Relaxed structures from a DFT study of Ga on Si's site at the double Shockley stacking fault (6,2) on (0001) in SiC (P63mc); 4H polytype

They can include metastable forms, forms that only their symmetry keeps from distorting, and reference structures, such as a clean host or a free molecule. Many lattices were held, and may come from another functional. Learned potentials proposed many of the starting structures, and made any amorphous part.

A periodic cell with the fault and a point defect at one site (144 C, 1 Ga and 143 Si atoms, charge -1), relaxed in r2SCAN:
288
Lattice="9.2277 -5.3276 0 0 10.6552 0 -1.538 0.8879 30.1994" pbc="T T T"
Si 4.614 -2.664 0.008
Si 7.69 -2.664 0.008
Si 0 -0.001 0.008
Si 3.076 -0.001 0.007
Si 6.152 -0.001 0.008
Si 1.538 2.663 0.007
Si 4.614 2.663 0.008
Si 7.69 2.663 0.007
Si 0 5.327 0.008
Si 3.076 5.327 0.008
Si 6.152 5.327 0.008
Si 1.538 7.991 0.008
C 4.614 -2.664 1.892
C 7.69 -2.664 1.892
C 0 0 1.893
C 3.076 -0.001 1.892
C 6.152 -0.001 1.892
C 1.538 2.663 1.892
C 4.614 2.663 1.892
C 7.69 2.663 1.892
C 0 5.327 1.892
C 3.076 5.327 1.892
C 6.152 5.327 1.892
C 1.538 7.991 1.892
Si 7.69 -4.44 2.527
Si 3.076 -1.776 2.526
Si 6.152 -1.777 2.526
Si 1.538 0.887 2.526
Si 4.614 0.887 2.526
Si 7.69 0.887 2.526
Si 0 3.551 2.526
Si 3.076 3.551 2.526
Si 6.152 3.551 2.526
Si 1.538 6.215 2.526
Si 4.614 6.215 2.526
Si 0 8.879 2.526
C 7.69 -4.44 4.416
C 3.076 -1.776 4.415
C 6.152 -1.776 4.415
C 1.538 0.887 4.416
C 4.614 0.887 4.415
C 7.69 0.888 4.415
C 0 3.551 4.416
C 3.076 3.551 4.416
C 6.152 3.551 4.415
C 1.538 6.215 4.415
C 4.614 6.215 4.415
C 0 8.879 4.415
Si 4.614 -2.665 5.044
Si 7.69 -2.664 5.045
Si 0 0 5.045
Si 3.076 -0.001 5.045
Si 6.152 0 5.044
Si 1.538 2.663 5.045
Si 4.614 2.663 5.044
Si 7.69 2.664 5.044
Si 0 5.327 5.045
Si 3.076 5.327 5.044
Si 6.152 5.327 5.045
Si 1.539 7.991 5.044
C 4.614 -2.665 6.925
C 7.69 -2.664 6.925
C 0 0 6.925
C 3.076 0 6.925
C 6.153 0 6.924
C 1.538 2.663 6.925
C 4.614 2.663 6.924
C 7.689 2.664 6.924
C 0 5.328 6.925
C 3.075 5.328 6.924
C 6.151 5.327 6.925
C 1.538 7.992 6.924
Si 6.152 -3.552 7.563
Si 1.538 -0.888 7.563
Si 4.616 -0.889 7.561
Si 7.69 -0.888 7.563
Si 0 1.776 7.565
Si 3.076 1.776 7.563
Si 6.152 1.776 7.563
Si 1.538 4.439 7.563
Si 4.612 4.438 7.562
Si 7.69 4.44 7.563
Si 0 7.105 7.562
Si 3.076 7.103 7.563
C 6.152 -3.553 9.449
C 1.538 -0.887 9.448
C 4.618 -0.89 9.445
C 7.691 -0.888 9.448
C 3.075 1.775 9.449
C 1.536 4.439 9.448
C 4.609 4.437 9.445
C 7.689 4.441 9.448
C 0 7.108 9.445
C 0 1.776 9.45
C 6.152 1.776 9.45
C 3.076 7.103 9.45
Si 4.616 -2.665 10.082
Si 7.691 -2.665 10.087
Si 0 0.001 10.087
Si 3.081 -0.003 10.077
Si 6.154 -0.001 10.082
Si 1.537 2.663 10.087
Si 4.612 2.662 10.082
Si 7.69 2.666 10.082
Si 0 5.334 10.077
Si 3.073 5.326 10.082
Si 6.146 5.325 10.077
Si 1.538 7.994 10.082
C 3.087 -0.006 11.947
C 0 5.34 11.947
C 6.141 5.321 11.947
C 7.692 -2.665 11.964
C 0 0.002 11.964
C 6.156 -0.001 11.963
C 1.536 2.662 11.964
C 4.611 2.661 11.963
C 7.689 2.668 11.963
C 3.072 5.326 11.963
C 1.539 7.995 11.963
C 4.617 7.988 11.963
Si 3.081 -1.776 12.595
Si 6.157 -1.779 12.597
Si 1.551 0.88 12.6
Si 4.616 0.884 12.595
Si 7.692 0.892 12.595
Si 3.07 3.548 12.597
Si 0 3.567 12.6
Si 6.147 3.552 12.595
Si 1.535 6.22 12.595
Si 4.611 6.211 12.595
Si 7.676 6.208 12.6
Si 0 8.885 12.597
C 1.628 0.836 14.442
C 0 3.656 14.442
C 7.6 6.164 14.442
C 6.157 -1.779 14.48
C 4.631 0.883 14.48
C 7.685 0.905 14.48
C 3.071 3.549 14.48
C 6.14 3.539 14.48
C 1.543 6.232 14.48
C 4.597 6.211 14.48
C 0 8.885 14.48
C 3.089 8.867 14.48
Si 1.552 -0.884 15.096
Si 4.621 -0.892 15.102
Si 7.7 -0.878 15.096
Ga 0 1.776 15.106
Si 3.08 1.761 15.096
Si 6.152 1.776 15.103
Si 1.528 4.45 15.096
Si 4.608 4.436 15.102
Si 7.676 4.443 15.096
Si 0 7.111 15.102
Si 3.076 7.103 15.103
Si 6.148 7.089 15.096
C 6.153 -3.552 16.995
C 1.537 -0.888 16.995
C 4.615 -0.889 16.996
C 7.691 -0.89 16.995
C 3.075 1.776 16.995
C 6.152 1.775 16.997
C 1.538 4.438 16.995
C 4.614 4.439 16.995
C 7.691 4.44 16.995
C 0 7.103 16.995
C 3.076 7.103 16.997
C 0.001 1.775 17.109
Si 4.618 -2.666 17.616
Si 7.699 -2.669 17.631
Si 0 0.009 17.631
Si 3.074 0.001 17.614
Si 6.155 -0.003 17.615
Si 1.53 2.659 17.631
Si 4.611 2.662 17.616
Si 7.691 2.667 17.615
Si 0.001 5.324 17.614
Si 3.074 5.325 17.616
Si 6.155 5.329 17.614
Si 1.538 7.994 17.615
C 4.613 -2.663 19.512
C 7.68 -2.659 19.53
C 3.076 0 19.512
C 6.151 -0.001 19.512
C 1.549 2.669 19.53
C 4.615 2.664 19.512
C 7.691 2.662 19.512
C 0 5.326 19.512
C 3.078 5.327 19.512
C 6.153 5.327 19.512
C 1.538 7.989 19.512
C 0 10.643 19.53
Si 7.692 -4.44 20.135
Si 3.075 -1.776 20.131
Si 6.149 -1.775 20.139
Si 1.537 0.888 20.135
Si 4.613 0.888 20.131
Si 7.69 0.886 20.131
Si 0.001 3.55 20.135
Si 3.079 3.553 20.139
Si 6.154 3.551 20.131
Si 1.539 6.214 20.131
Si 4.615 6.216 20.131
Si 0 8.875 20.139
C 3.075 -1.777 22.026
C 6.148 -1.774 22.032
C 1.539 0.887 22.03
C 4.614 0.888 22.026
C 7.69 0.886 22.026
C 0.001 3.552 22.03
C 3.08 3.553 22.032
C 6.153 3.551 22.026
C 1.539 6.214 22.026
C 4.615 6.215 22.026
C 7.69 6.214 22.03
C 0 8.874 22.032
Si 6.152 -3.552 22.653
Si 4.612 -0.888 22.654
Si 7.689 -0.889 22.653
Si 0.001 1.775 22.653
Si 3.077 1.776 22.653
Si 6.152 1.775 22.651
Si 1.539 4.439 22.653
Si 4.617 4.44 22.654
Si 7.691 4.438 22.653
Si 0 7.1 22.654
Si 3.076 7.103 22.651
Si 1.538 9.766 22.653
C 6.152 1.775 24.549
C 3.076 7.103 24.549
C 6.152 -3.552 24.551
C 1.538 -0.889 24.55
C 4.613 -0.888 24.551
C 7.69 -0.888 24.55
C 0 1.775 24.551
C 3.077 1.776 24.551
C 1.539 4.439 24.551
C 4.616 4.44 24.551
C 7.69 4.439 24.551
C 0 7.101 24.551
Si 7.69 -4.44 25.17
Si 3.076 -1.777 25.171
Si 6.151 -1.776 25.17
Si 1.538 0.887 25.17
Si 4.614 0.888 25.171
Si 7.69 0.887 25.171
Si 0 3.551 25.17
Si 3.077 3.552 25.17
Si 6.153 3.551 25.171
Si 1.538 6.215 25.171
Si 4.614 6.215 25.171
Si 0 8.878 25.17
C 7.69 -4.44 27.059
C 3.076 -1.777 27.06
C 6.152 -1.776 27.06
C 1.538 0.887 27.06
C 4.614 0.887 27.06
C 7.69 0.887 27.06
C 0 3.551 27.059
C 3.076 3.551 27.059
C 6.152 3.551 27.06
C 1.539 6.215 27.06
C 4.614 6.215 27.06
C 0 8.878 27.06
Si 4.614 -2.664 27.689
Si 7.69 -2.665 27.689
Si 0 -0.001 27.689
Si 3.076 -0.001 27.689
Si 6.152 -0.001 27.689
Si 1.538 2.663 27.689
Si 4.614 2.663 27.689
Si 7.69 2.663 27.689
Si 0 5.327 27.689
Si 3.076 5.327 27.69
Si 6.152 5.327 27.689
Si 1.538 7.991 27.69
C 4.614 -2.664 29.582
C 7.69 -2.664 29.582
C 0 -0.001 29.582
C 3.076 -0.001 29.582
C 6.152 -0.001 29.582
C 1.538 2.663 29.582
C 4.614 2.663 29.583
C 7.69 2.663 29.582
C 0 5.327 29.582
C 3.076 5.327 29.582
C 6.152 5.327 29.582
C 1.538 7.991 29.583

A periodic cell with the fault and a point defect at one site (144 C, 1 Ga and 143 Si atoms, charge -1), relaxed in r2SCAN:
288
Lattice="9.2277 -5.3276 0 0 10.6552 0 -1.538 0.8879 30.1994" pbc="T T T"
Si 4.615 -2.664 0.007
Si 7.691 -2.664 0.007
Si 0.001 -0.001 0.006
Si 3.077 -0.001 0.006
Si 6.153 -0.001 0.006
Si 1.539 2.663 0.006
Si 4.615 2.663 0.006
Si 7.691 2.663 0.007
Si 0.001 5.327 0.007
Si 3.077 5.327 0.006
Si 6.153 5.327 0.007
Si 1.539 7.991 0.007
C 4.615 -2.664 1.894
C 7.691 -2.664 1.894
C 0.001 -0.001 1.894
C 3.077 -0.001 1.893
C 6.153 -0.001 1.893
C 1.539 2.663 1.893
C 4.615 2.663 1.894
C 7.691 2.663 1.894
C 0.001 5.327 1.894
C 3.077 5.327 1.893
C 6.153 5.327 1.893
C 1.539 7.991 1.894
Si 7.69 -4.44 2.525
Si 3.077 -1.776 2.526
Si 6.153 -1.777 2.526
Si 1.539 0.887 2.525
Si 4.615 0.887 2.525
Si 7.69 0.887 2.526
Si 0.001 3.551 2.525
Si 3.077 3.551 2.525
Si 6.153 3.551 2.525
Si 1.539 6.215 2.525
Si 4.615 6.215 2.525
Si 0.001 8.879 2.525
C 7.69 -4.44 4.417
C 3.076 -1.776 4.417
C 6.152 -1.776 4.417
C 1.539 0.887 4.417
C 4.615 0.887 4.417
C 7.69 0.888 4.417
C 0.001 3.551 4.417
C 3.076 3.551 4.417
C 6.153 3.551 4.417
C 1.539 6.215 4.417
C 4.614 6.215 4.417
C 0.001 8.879 4.417
Si 4.614 -2.664 5.044
Si 7.69 -2.664 5.043
Si 0 0 5.043
Si 3.077 -0.001 5.043
Si 6.152 -0.001 5.044
Si 1.539 2.663 5.044
Si 4.614 2.663 5.043
Si 7.69 2.663 5.044
Si 0.001 5.327 5.043
Si 3.076 5.327 5.043
Si 6.152 5.327 5.043
Si 1.539 7.991 5.044
C 4.614 -2.664 6.926
C 7.69 -2.664 6.926
C 0 0 6.926
C 3.076 0 6.926
C 6.152 0 6.926
C 1.538 2.663 6.926
C 4.614 2.663 6.926
C 7.69 2.664 6.926
C 0 5.327 6.926
C 3.076 5.327 6.926
C 6.152 5.327 6.926
C 1.538 7.991 6.926
Si 6.152 -3.552 7.562
Si 1.538 -0.888 7.561
Si 4.614 -0.888 7.562
Si 7.69 -0.889 7.562
Si 0 1.776 7.562
Si 3.076 1.776 7.562
Si 6.152 1.776 7.562
Si 1.538 4.439 7.562
Si 4.614 4.439 7.562
Si 7.69 4.439 7.562
Si 0 7.103 7.562
Si 3.076 7.103 7.562
C 6.152 -3.552 9.45
C 1.538 -0.887 9.448
C 4.614 -0.888 9.45
C 7.691 -0.889 9.448
C 0 1.776 9.45
C 3.076 1.776 9.45
C 6.152 1.775 9.45
C 1.538 4.439 9.45
C 4.613 4.439 9.448
C 7.69 4.439 9.45
C 0 7.103 9.45
C 3.076 7.103 9.45
Si 4.614 -2.664 10.082
Si 7.69 -2.664 10.081
Si 0 0 10.081
Si 3.075 0 10.081
Si 6.154 -0.001 10.079
Si 1.538 2.664 10.083
Si 4.613 2.664 10.081
Si 7.69 2.663 10.082
Si 0 5.327 10.081
Si 3.076 5.327 10.081
Si 6.15 5.326 10.079
Si 1.538 7.993 10.079
C 4.614 -2.664 11.963
C 7.69 -2.665 11.96
C 0 0.001 11.961
C 3.076 0.001 11.961
C 6.156 -0.003 11.957
C 1.538 2.664 11.962
C 4.613 2.663 11.961
C 7.69 2.663 11.963
C 0.001 5.327 11.961
C 3.075 5.327 11.96
C 6.147 5.325 11.957
C 1.538 7.996 11.957
Si 3.076 -1.774 12.596
Si 6.154 -1.778 12.596
Si 1.538 0.889 12.6
Si 4.619 0.885 12.591
Si 7.692 0.886 12.596
Si 0.001 3.551 12.6
Si 3.075 3.551 12.6
Si 6.15 3.55 12.596
Si 1.538 6.221 12.59
Si 4.612 6.214 12.596
Si 7.685 6.212 12.59
Si 0 8.881 12.596
C 3.077 -1.772 14.477
C 6.155 -1.779 14.477
C 1.538 0.89 14.478
C 4.625 0.881 14.461
C 7.694 0.886 14.477
C 6.149 3.548 14.477
C 0.002 3.55 14.478
C 3.074 3.55 14.478
C 1.538 6.228 14.461
C 4.61 6.214 14.477
C 7.679 6.209 14.461
C -0.001 8.883 14.477
Si 1.538 -0.882 15.111
Si 4.619 -0.888 15.109
Si 7.695 -0.891 15.111
Si -0.013 1.768 15.113
Si 3.089 1.768 15.113
Si 6.154 1.771 15.109
Si 4.608 4.436 15.111
Si 7.685 4.439 15.109
Si 1.538 4.455 15.113
Si 0.002 7.107 15.109
Si 3.073 7.107 15.109
Si 6.149 7.099 15.109
C 1.538 -0.883 16.994
C 4.627 -0.901 16.994
C 7.695 -0.891 16.994
C -0.09 1.723 16.956
C 3.167 1.723 16.956
C 6.169 1.771 16.994
C 4.609 4.436 16.994
C 7.677 4.427 16.994
C 1.538 4.543 16.956
C -0.004 7.12 16.994
C 3.081 7.12 16.994
C 6.135 7.098 16.994
Si 4.614 -2.665 17.617
Si 7.686 -2.679 17.61
Si 3.09 0.003 17.61
Si 6.159 -0.005 17.616
Si 4.618 2.649 17.61
Ga 1.539 2.663 17.618
Si 7.69 2.663 17.617
Si 0.011 5.337 17.609
Si 3.066 5.337 17.61
Si 6.145 5.323 17.616
Si 1.538 7.998 17.616
Si -0.014 10.659 17.61
C 4.615 -2.664 19.511
C 7.692 -2.664 19.509
C 0.001 0 19.509
C 3.076 0 19.509
C 6.153 -0.001 19.51
C 4.613 2.663 19.509
C 7.691 2.663 19.511
C 0.001 5.326 19.509
C 3.076 5.326 19.509
C 6.152 5.326 19.51
C 1.538 7.991 19.51
C 1.539 2.663 19.622
Si 7.693 -4.439 20.128
Si 3.076 -1.773 20.129
Si 6.156 -1.778 20.129
Si 1.539 0.897 20.144
Si 4.612 0.889 20.128
Si 7.693 0.885 20.129
Si 0.01 3.546 20.144
Si 3.068 3.546 20.144
Si 6.149 3.55 20.129
Si 1.539 6.212 20.128
Si 4.612 6.213 20.129
Si 0.001 8.882 20.129
C 7.691 -4.44 22.025
C 6.152 -1.775 22.025
C 1.539 0.876 22.042
C 4.614 0.887 22.025
C 7.689 0.887 22.025
C -0.009 3.557 22.042
C 3.087 3.557 22.042
C 6.153 3.552 22.025
C 1.539 6.214 22.025
C 4.616 6.215 22.025
C 0.001 8.877 22.025
C 3.076 8.877 22.025
Si 6.153 -3.552 22.649
Si 4.613 -0.889 22.649
Si 6.152 1.776 22.649
Si 7.692 4.439 22.649
Si 0 7.102 22.649
Si 3.077 7.102 22.649
Si 7.688 -0.887 22.657
Si 0.002 1.776 22.653
Si 3.076 1.776 22.653
Si 1.539 4.438 22.653
Si 4.618 4.44 22.657
Si 1.539 9.763 22.657
C 6.153 -3.551 24.549
C 4.613 -0.889 24.549
C 6.152 1.776 24.549
C 7.692 4.439 24.549
C 0 7.102 24.549
C 3.077 7.102 24.549
C 7.687 -0.886 24.555
C 0 1.775 24.553
C 3.077 1.775 24.553
C 1.539 4.44 24.553
C 4.618 4.441 24.555
C 1.539 9.762 24.555
Si 7.691 -4.44 25.168
Si 6.151 -1.776 25.17
Si 1.539 0.886 25.169
Si 4.614 0.887 25.169
Si 7.689 0.888 25.17
Si 0 3.552 25.169
Si 3.078 3.552 25.169
Si 6.154 3.552 25.17
Si 1.539 6.215 25.169
Si 4.616 6.216 25.17
Si 0.001 8.877 25.17
Si 3.077 8.877 25.17
C 7.69 -4.441 27.06
C 3.077 -1.777 27.061
C 6.152 -1.777 27.061
C 1.539 0.887 27.061
C 4.615 0.887 27.06
C 7.69 0.888 27.061
C 0.001 3.551 27.061
C 3.077 3.551 27.061
C 6.154 3.551 27.061
C 1.539 6.215 27.06
C 4.615 6.215 27.061
C 0 8.878 27.061
Si 4.615 -2.665 27.689
Si 7.691 -2.665 27.688
Si 0.001 -0.001 27.688
Si 3.077 -0.001 27.688
Si 6.153 -0.001 27.688
Si 1.539 2.663 27.688
Si 4.615 2.663 27.688
Si 7.691 2.663 27.689
Si 0.001 5.327 27.688
Si 3.077 5.327 27.688
Si 6.153 5.327 27.688
Si 1.539 7.991 27.688
C 4.615 -2.664 29.584
C 7.69 -2.664 29.583
C 0.001 -0.001 29.583
C 3.077 -0.001 29.583
C 6.153 -0.001 29.584
C 1.539 2.663 29.583
C 4.615 2.663 29.583
C 7.691 2.663 29.584
C 0.001 5.327 29.583
C 3.077 5.327 29.583
C 6.153 5.327 29.584
C 1.539 7.991 29.584

A periodic cell with the fault and a point defect at one site (144 C, 1 Ga and 143 Si atoms, charge -1), relaxed in r2SCAN:
288
Lattice="9.2277 -5.3276 0 0 10.6552 0 -1.538 0.8879 30.1994" pbc="T T T"
Si 4.614 -2.664 0.008
Si 7.69 -2.664 0.009
Si 0 0 0.009
Si 3.076 0 0.009
Si 6.152 0 0.008
Si 1.538 2.663 0.009
Si 4.614 2.663 0.009
Si 7.69 2.664 0.008
Si 0 5.327 0.008
Si 3.076 5.327 0.008
Si 6.152 5.327 0.008
Si 1.538 7.991 0.009
C 4.613 -2.664 1.891
C 7.69 -2.665 1.891
C 0 -0.001 1.891
C 3.076 -0.001 1.891
C 6.151 -0.001 1.891
C 1.538 2.663 1.891
C 4.613 2.663 1.891
C 7.69 2.663 1.891
C 0 5.327 1.891
C 3.076 5.327 1.891
C 6.152 5.327 1.891
C 1.538 7.991 1.891
Si 7.69 -4.44 2.528
Si 3.076 -1.777 2.528
Si 6.152 -1.777 2.527
Si 1.538 0.887 2.528
Si 4.613 0.887 2.528
Si 7.689 0.887 2.526
Si 0 3.551 2.527
Si 3.075 3.551 2.528
Si 6.151 3.551 2.527
Si 1.538 6.215 2.527
Si 4.614 6.215 2.526
Si 0 8.879 2.527
C 6.152 -1.777 4.414
C 1.537 0.887 4.415
C 4.613 0.887 4.415
C 7.689 0.887 4.411
C -0.001 3.551 4.415
C 3.075 3.551 4.415
C 6.151 3.55 4.414
C 1.537 6.215 4.414
C 4.613 6.215 4.411
C 7.689 6.214 4.415
C -0.001 8.878 4.415
C 3.075 8.879 4.415
Si 7.689 -2.665 5.046
Si 3.075 -0.001 5.047
Si 6.152 -0.001 5.044
Si 1.537 2.663 5.047
Si 4.613 2.663 5.046
Si 7.689 2.662 5.044
Si -0.001 5.327 5.044
Si 3.076 5.328 5.044
Si 6.15 5.327 5.044
Si 1.537 7.991 5.046
Si 4.613 7.989 5.044
Si -0.001 10.654 5.047
C 7.689 -2.665 6.925
C 3.076 -0.001 6.926
C 6.153 -0.001 6.921
C 1.537 2.664 6.926
C 4.612 2.662 6.925
C 7.687 2.661 6.921
C -0.002 5.329 6.921
C 3.076 5.329 6.921
C 6.148 5.327 6.921
C 1.537 7.991 6.925
C 4.614 7.988 6.921
C -0.002 10.653 6.926
Si 1.537 -0.888 7.569
Si 4.617 -0.892 7.559
Si 7.69 -0.889 7.564
Si 0 1.774 7.568
Si 3.074 1.775 7.569
Si 6.15 1.774 7.563
Si 1.537 4.444 7.559
Si 4.611 4.439 7.564
Si 7.684 4.436 7.559
Si -0.002 7.104 7.563
Si 3.075 7.104 7.563
Si 6.152 7.101 7.564
C 4.624 -0.895 9.434
C 7.693 -0.889 9.45
C 6.148 1.772 9.45
C 4.608 4.438 9.45
C 7.677 4.432 9.435
C 1.537 4.452 9.435
C -0.003 7.107 9.45
C 3.076 7.107 9.45
C 6.153 7.099 9.45
C 1.537 -0.886 9.452
C 0.001 1.774 9.452
C 3.073 1.774 9.452
Si 4.618 -2.665 10.081
Si 7.694 -2.668 10.083
Si 3.088 -0.008 10.086
Si 6.153 -0.005 10.081
Si 1.537 2.678 10.086
Si 4.607 2.66 10.083
Si 7.683 2.663 10.081
Si 0.001 5.331 10.081
Si 3.072 5.331 10.081
Si 6.148 5.323 10.081
Si 1.537 7.997 10.083
Si -0.015 10.647 10.086
C 3.165 -0.052 11.928
C 1.537 2.767 11.928
C -0.091 10.603 11.928
C 7.694 -2.667 11.966
C 6.168 -0.005 11.966
C 4.608 2.66 11.966
C 7.676 2.651 11.966
C -0.005 5.344 11.966
C 3.08 5.344 11.966
C 6.134 5.322 11.966
C 1.537 7.996 11.966
C 4.625 7.978 11.966
Si 3.089 -1.773 12.582
Si 6.157 -1.78 12.588
Ga 1.537 0.887 12.593
Si 4.617 0.873 12.582
Si 7.689 0.887 12.589
Si 6.144 3.547 12.588
Si 0.01 3.561 12.582
Si 3.065 3.561 12.582
Si 1.537 6.223 12.588
Si 4.613 6.215 12.589
Si 7.685 6.201 12.582
Si -0.015 8.883 12.582
C 7.69 -4.439 14.481
C 3.075 -1.776 14.481
C 6.152 -1.776 14.481
C 4.612 0.888 14.481
C 7.689 0.887 14.483
C 0 3.55 14.481
C 3.075 3.55 14.481
C 6.151 3.551 14.481
C 1.537 6.216 14.481
C 4.613 6.215 14.483
C 0 8.88 14.481
C 1.538 0.888 14.596
Si 6.155 -3.553 15.101
Si 1.537 -0.879 15.117
Si 4.611 -0.887 15.1
Si 7.692 -0.891 15.101
Si 0.008 1.771 15.117
Si 3.067 1.771 15.117
Si 6.148 1.774 15.101
Si 1.538 4.436 15.1
Si 4.611 4.437 15.101
Si 7.692 4.441 15.1
Si 0 7.107 15.101
Si 3.075 7.107 15.101
C 6.151 -3.551 16.998
C 4.613 -0.888 16.997
C 7.689 -0.888 16.998
C -0.01 1.782 17.015
C 3.087 1.782 17.015
C 6.153 1.777 16.998
C 1.538 4.439 16.997
C 4.616 4.44 16.998
C 7.691 4.44 16.997
C 0.001 7.102 16.998
C 3.076 7.102 16.998
C 1.538 9.756 17.015
Si 4.613 -2.663 17.617
Si 7.687 -2.662 17.625
Si 0.001 0.001 17.622
Si 3.075 0.001 17.621
Si 6.151 0.001 17.617
Si 1.538 2.662 17.622
Si 4.617 2.665 17.625
Si 7.691 2.664 17.617
Si 0 5.326 17.617
Si 3.077 5.326 17.617
Si 6.153 5.328 17.617
Si 1.538 7.988 17.625
C 4.614 -2.664 19.512
C 7.687 -2.661 19.519
C 0 0 19.517
C 3.078 0 19.517
C 6.152 0.001 19.512
C 1.539 2.665 19.517
C 4.619 2.666 19.519
C 7.692 2.664 19.512
C 0.001 5.327 19.512
C 3.077 5.327 19.512
C 6.153 5.328 19.512
C 1.539 7.987 19.519
Si 7.69 -4.439 20.135
Si 3.076 -1.777 20.135
Si 6.15 -1.775 20.136
Si 1.539 0.888 20.135
Si 4.615 0.889 20.135
Si 7.691 0.888 20.133
Si 0 3.551 20.135
Si 3.078 3.552 20.135
Si 6.155 3.553 20.136
Si 1.539 6.213 20.136
Si 4.615 6.216 20.133
Si 0.001 8.879 20.135
C 7.69 -4.439 22.027
C 3.077 -1.776 22.027
C 6.151 -1.775 22.027
C 1.539 0.888 22.027
C 4.615 0.888 22.027
C 7.691 0.888 22.025
C 0.001 3.552 22.027
C 3.077 3.552 22.027
C 6.154 3.553 22.027
C 1.539 6.214 22.027
C 4.615 6.216 22.025
C 0.001 8.879 22.027
Si 6.152 -3.551 22.653
Si 1.539 -0.888 22.654
Si 4.614 -0.887 22.654
Si 7.69 -0.888 22.653
Si 0.001 1.776 22.654
Si 3.077 1.776 22.654
Si 6.153 1.776 22.654
Si 1.539 4.439 22.655
Si 4.615 4.44 22.653
Si 7.691 4.44 22.654
Si 0.001 7.103 22.653
Si 3.077 7.103 22.653
C 6.152 -3.551 24.549
C 1.539 -0.888 24.549
C 4.614 -0.888 24.549
C 7.69 -0.888 24.549
C 0.001 1.776 24.549
C 3.077 1.776 24.549
C 6.153 1.776 24.549
C 1.539 4.439 24.549
C 4.615 4.44 24.549
C 7.691 4.44 24.549
C 0.001 7.103 24.549
C 3.077 7.103 24.549
Si 7.69 -4.439 25.171
Si 3.076 -1.776 25.171
Si 6.152 -1.776 25.171
Si 1.539 0.888 25.171
Si 4.615 0.888 25.171
Si 7.691 0.888 25.171
Si 0.001 3.552 25.171
Si 3.077 3.552 25.171
Si 6.153 3.552 25.171
Si 1.539 6.215 25.171
Si 4.614 6.216 25.171
Si 0.001 8.879 25.171
C 7.69 -4.44 27.058
C 3.076 -1.776 27.058
C 6.152 -1.776 27.058
C 1.538 0.888 27.058
C 4.614 0.888 27.058
C 7.69 0.888 27.058
C 0 3.552 27.058
C 3.076 3.552 27.058
C 6.152 3.552 27.058
C 1.538 6.215 27.058
C 4.614 6.215 27.058
C 0.001 8.879 27.058
Si 4.614 -2.664 27.69
Si 7.69 -2.664 27.69
Si 0 0 27.69
Si 3.076 0 27.69
Si 6.152 0 27.69
Si 1.538 2.664 27.69
Si 4.614 2.664 27.69
Si 7.69 2.664 27.69
Si 0 5.327 27.69
Si 3.076 5.327 27.69
Si 6.152 5.328 27.69
Si 1.538 7.991 27.69
C 4.614 -2.664 29.581
C 7.69 -2.664 29.581
C 0 0 29.581
C 3.076 0 29.581
C 6.152 0 29.581
C 1.538 2.663 29.581
C 4.614 2.664 29.581
C 7.69 2.663 29.581
C 0 5.327 29.581
C 3.076 5.327 29.581
C 6.152 5.327 29.581
C 1.538 7.991 29.581
